Relaxed structures: MgBiSbF12

Biaxial strain was applied to MgBiSbF12 in the (001) plane. Positive strain is tensile. Indices refer to the conventional cell of the ordered crystal (P1). The atoms and the rest of the lattice relaxed, so that the only stress is the imposed one.

MgBiSbF12 (P1), -1.5% biaxial strain in the (001) plane, relaxed in r2SCAN+D3(BJ):
15
Lattice="2.2318 -4.3922 -0.0068 5.3244 -0.0031 -0.0063 2.3127 1.0978 8.34" pbc="T T T"
F 5.139 -1.902 0.476
F 1.665 0.115 1.02
F 6.523 -3.914 1.577
Bi 4.85 -2.936 2.247
F 3.108 -2.035 2.381
F 5.886 -1.515 3.119
F 2.51 0.279 3.812
F 7.377 -3.616 4.661
F 4.03 -1.667 5.247
F 6.648 -1.216 5.927
Sb 5.012 -0.355 6.127
F 3.413 0.557 6.72
F 5.944 0.92 7.259
F 4.749 -1.398 7.758
Mg 2.31 1.092 8.305

MgBiSbF12 (P1), -1.5% biaxial strain in the (001) plane, relaxed in rVV10:
15
Lattice="2.2542 -4.436 -0.0096 5.3835 -0.0003 -0.0069 2.338 1.1149 8.4425" pbc="T T T"
F 5.195 -1.925 0.458
F 1.685 0.088 1.027
F 6.616 -3.969 1.609
Bi 4.901 -2.967 2.278
F 3.121 -2.05 2.425
F 5.965 -1.518 3.17
F 2.531 0.268 3.881
F 7.456 -3.629 4.695
F 4.065 -1.687 5.3
F 6.738 -1.22 5.989
Sb 5.068 -0.347 6.192
F 3.431 0.585 6.788
F 6.008 0.964 7.348
F 4.799 -1.401 7.867
Mg 2.335 1.11 8.406

MgBiSbF12 (P1), -1.5% biaxial strain in the (001) plane, relaxed in r2SCAN+rVV10:
15
Lattice="2.2141 -4.3545 -0.0119 5.3072 0.0097 -0.0162 2.2922 1.097 8.2547" pbc="T T T"
F 5.118 -1.891 0.452
F 1.667 0.099 1.012
F 6.501 -3.885 1.574
Bi 4.824 -2.908 2.232
F 3.082 -2.007 2.349
F 5.862 -1.48 3.092
F 2.493 0.275 3.805
F 7.331 -3.564 4.565
F 4.006 -1.657 5.172
F 6.62 -1.192 5.859
Sb 4.982 -0.333 6.043
F 3.378 0.576 6.624
F 5.904 0.952 7.169
F 4.715 -1.36 7.683
Mg 2.289 1.091 8.221

MgBiSbF12 (P1), -1.5% biaxial strain in the (001) plane, relaxed in HSE06+D3(BJ):
15
Lattice="2.2586 -4.4536 0.004 5.3372 -0.0291 0.017 2.3496 1.097 8.5256" pbc="T T T"
F 5.155 -1.919 0.542
F 3.915 -4.297 1.045
F 6.531 -3.952 1.58
Bi 4.881 -2.985 2.276
F 3.154 -2.097 2.444
F 5.901 -1.586 3.165
F 2.539 0.286 3.807
F 7.443 -3.705 4.878
F 4.069 -1.68 5.419
F 6.683 -1.255 6.082
Sb 5.059 -0.397 6.312
F 3.477 0.514 6.935
F 6.004 0.85 7.455
F 4.806 -1.469 7.92
Mg 2.35 1.09 8.492

MgBiSbF12 (P1), +1.5% biaxial strain in the (001) plane, relaxed in r2SCAN+D3(BJ):
15
Lattice="2.2998 -4.526 0.0126 5.4866 -0.0032 0.0121 2.4119 1.1086 8.1668" pbc="T T T"
F 5.301 -1.925 0.479
F 3.99 -4.343 1.021
F 6.672 -4 1.551
Bi 4.999 -3.005 2.218
F 3.269 -2.08 2.369
F 6.091 -1.614 3.075
F 2.589 0.323 3.751
F 7.624 -3.787 4.584
F 4.173 -1.692 5.133
F 6.814 -1.29 5.801
Sb 5.191 -0.408 6.02
F 3.597 0.521 6.618
F 6.166 0.856 7.132
F 4.914 -1.494 7.621
Mg 2.409 1.102 8.134

MgBiSbF12 (P1), +1.5% biaxial strain in the (001) plane, relaxed in rVV10:
15
Lattice="2.3229 -4.5711 0.0087 5.5475 -0.0003 0.0121 2.4391 1.1283 8.2549" pbc="T T T"
F 5.361 -1.947 0.458
F 4.033 -4.416 1.025
F 6.768 -4.059 1.584
Bi 5.052 -3.037 2.246
F 3.283 -2.096 2.407
F 6.174 -1.618 3.119
F 2.611 0.313 3.818
F 7.707 -3.8 4.604
F 4.209 -1.71 5.177
F 6.907 -1.293 5.854
Sb 5.249 -0.397 6.074
F 3.617 0.555 6.671
F 6.234 0.904 7.208
F 4.965 -1.494 7.719
Mg 2.436 1.123 8.221

MgBiSbF12 (P1), +1.5% biaxial strain in the (001) plane, relaxed in r2SCAN+rVV10:
15
Lattice="2.2815 -4.4871 0.0045 5.4688 0.01 0.0026 2.3928 1.1133 8.0763" pbc="T T T"
F 5.279 -1.914 0.45
F 3.974 -4.324 1.005
F 6.65 -3.97 1.548
Bi 4.971 -2.976 2.199
F 3.239 -2.052 2.331
F 6.063 -1.574 3.041
F 2.573 0.32 3.744
F 7.577 -3.73 4.479
F 4.153 -1.679 5.057
F 6.79 -1.26 5.732
Sb 5.163 -0.379 5.933
F 3.563 0.547 6.515
F 6.127 0.898 7.038
F 4.882 -1.448 7.544
Mg 2.389 1.108 8.045

MgBiSbF12 (P1), +1.5% biaxial strain in the (001) plane, relaxed in HSE06+D3(BJ):
15
Lattice="2.3274 -4.5893 0.0273 5.4998 -0.03 0.0328 2.4426 1.099 8.3543" pbc="T T T"
F 5.323 -1.941 0.55
F 4.009 -4.357 1.053
F 6.681 -4.041 1.552
Bi 5.035 -3.055 2.251
F 3.323 -2.138 2.441
F 6.117 -1.695 3.133
F 2.613 0.329 3.743
F 7.687 -3.885 4.808
F 4.197 -1.708 5.301
F 6.837 -1.345 5.949
Sb 5.229 -0.461 6.205
F 3.655 0.469 6.836
F 6.221 0.769 7.33
F 4.963 -1.577 7.779
Mg 2.443 1.092 8.323

MgBiSbF12 (P1), +3% biaxial strain in the (001) plane, relaxed in r2SCAN+D3(BJ):
15
Lattice="2.3338 -4.5929 0.023 5.5677 -0.0032 0.0276 2.4703 1.1182 8.0976" pbc="T T T"
F 5.381 -1.936 0.486
F 4.034 -4.374 1.031
F 6.744 -4.045 1.541
Bi 5.073 -3.04 2.21
F 3.352 -2.1 2.371
F 6.193 -1.665 3.062
F 2.633 0.349 3.728
F 7.755 -3.871 4.562
F 4.254 -1.699 5.094
F 6.905 -1.325 5.755
Sb 5.29 -0.43 5.985
F 3.7 0.508 6.586
F 6.286 0.826 7.088
F 5.007 -1.537 7.571
Mg 2.468 1.112 8.066

MgBiSbF12 (P1), +3% biaxial strain in the (001) plane, relaxed in rVV10:
15
Lattice="2.3573 -4.6387 0.0172 5.6295 -0.0002 0.0282 2.4988 1.1419 8.178" pbc="T T T"
F 5.443 -1.959 0.463
F 4.077 -4.447 1.033
F 6.84 -4.107 1.573
Bi 5.127 -3.072 2.236
F 3.367 -2.116 2.406
F 6.278 -1.67 3.101
F 2.656 0.339 3.796
F 7.84 -3.883 4.572
F 4.29 -1.714 5.133
F 6.999 -1.325 5.803
Sb 5.349 -0.415 6.032
F 3.722 0.548 6.631
F 6.357 0.88 7.156
F 5.058 -1.533 7.662
Mg 2.495 1.137 8.145

MgBiSbF12 (P1), +3% biaxial strain in the (001) plane, relaxed in r2SCAN+rVV10:
15
Lattice="2.3152 -4.5534 0.0136 5.5496 0.0101 0.0188 2.4526 1.1256 8.004" pbc="T T T"
F 5.358 -1.925 0.455
F 4.019 -4.355 1.015
F 6.72 -4.014 1.538
Bi 5.045 -3.01 2.19
F 3.32 -2.071 2.331
F 6.164 -1.623 3.024
F 2.618 0.347 3.723
F 7.709 -3.812 4.452
F 4.236 -1.686 5.017
F 6.883 -1.293 5.685
Sb 5.263 -0.399 5.895
F 3.667 0.538 6.48
F 6.249 0.872 6.989
F 4.975 -1.487 7.492
Mg 2.449 1.12 7.973

MgBiSbF12 (P1), +3% biaxial strain in the (001) plane, relaxed in HSE06+D3(BJ):
15
Lattice="2.3619 -4.6571 0.0384 5.5811 -0.0305 0.0472 2.4983 1.1067 8.291" pbc="T T T"
F 5.406 -1.951 0.56
F 4.054 -4.385 1.062
F 6.753 -4.087 1.54
Bi 5.111 -3.091 2.244
F 3.41 -2.156 2.448
F 6.223 -1.754 3.124
F 2.653 0.352 3.718
F 7.818 -3.969 4.794
F 4.272 -1.713 5.264
F 6.922 -1.384 5.905
Sb 5.323 -0.485 6.173
F 3.755 0.454 6.812
F 6.339 0.734 7.291
F 5.051 -1.623 7.732
Mg 2.498 1.099 8.26

MgBiSbF12 (P1), +3% biaxial strain in the (001) plane, other dimensions held, relaxed in r2SCAN+D3(BJ):
15
Lattice="2.3338 -4.5929 0.0027 5.5677 -0.0032 0.0007 2.4298 1.1347 8.2465" pbc="T T T"
F 5.387 -1.928 0.478
F 4.037 -4.369 1.007
F 6.749 -4.039 1.506
Bi 5.08 -3.045 2.195
F 3.357 -2.108 2.373
F 6.179 -1.674 3.079
F 2.624 0.34 3.729
F 7.717 -3.843 4.663
F 4.215 -1.672 5.192
F 6.862 -1.3 5.851
Sb 5.245 -0.411 6.098
F 3.657 0.52 6.719
F 6.245 0.834 7.213
F 4.968 -1.529 7.679
Mg 2.428 1.128 8.213

MgBiSbF12 (P1), +3% biaxial strain in the (001) plane, other dimensions held, relaxed in rVV10:
15
Lattice="2.3572 -4.6387 0 5.6295 -0.0003 0.0001 2.4565 1.1521 8.3424" pbc="T T T"
F 5.449 -1.95 0.461
F 4.079 -4.441 1.012
F 6.846 -4.099 1.541
Bi 5.134 -3.077 2.227
F 3.372 -2.124 2.415
F 6.263 -1.68 3.128
F 2.646 0.328 3.798
F 7.8 -3.858 4.69
F 4.251 -1.692 5.239
F 6.954 -1.305 5.908
Sb 5.303 -0.403 6.157
F 3.677 0.552 6.779
F 6.314 0.879 7.296
F 5.018 -1.534 7.781
Mg 2.454 1.147 8.308

MgBiSbF12 (P1), +3% biaxial strain in the (001) plane, other dimensions held, relaxed in r2SCAN+rVV10:
15
Lattice="2.3152 -4.5534 -0.0042 5.5496 0.0101 -0.0096 2.4095 1.1368 8.1596" pbc="T T T"
F 5.362 -1.917 0.45
F 4.021 -4.35 0.993
F 6.726 -4.008 1.505
Bi 5.051 -3.014 2.179
F 3.325 -2.08 2.337
F 6.148 -1.631 3.046
F 2.608 0.34 3.727
F 7.669 -3.791 4.559
F 4.196 -1.665 5.118
F 6.838 -1.272 5.784
Sb 5.216 -0.386 6.012
F 3.621 0.543 6.618
F 6.205 0.875 7.12
F 4.935 -1.485 7.605
Mg 2.407 1.131 8.127

MgBiSbF12 (P1), +3% biaxial strain in the (001) plane, other dimensions held, relaxed in HSE06+D3(BJ):
15
Lattice="2.3618 -4.6571 0.0172 5.581 -0.0304 0.0227 2.4627 1.1265 8.4325" pbc="T T T"
F 5.41 -1.943 0.553
F 4.056 -4.379 1.036
F 6.757 -4.082 1.506
Bi 5.116 -3.096 2.229
F 3.415 -2.164 2.446
F 6.215 -1.766 3.136
F 2.645 0.337 3.715
F 7.783 -3.935 4.891
F 4.235 -1.681 5.36
F 6.882 -1.356 5.999
Sb 5.284 -0.461 6.283
F 3.718 0.47 6.94
F 6.303 0.746 7.412
F 5.016 -1.612 7.835
Mg 2.463 1.12 8.401
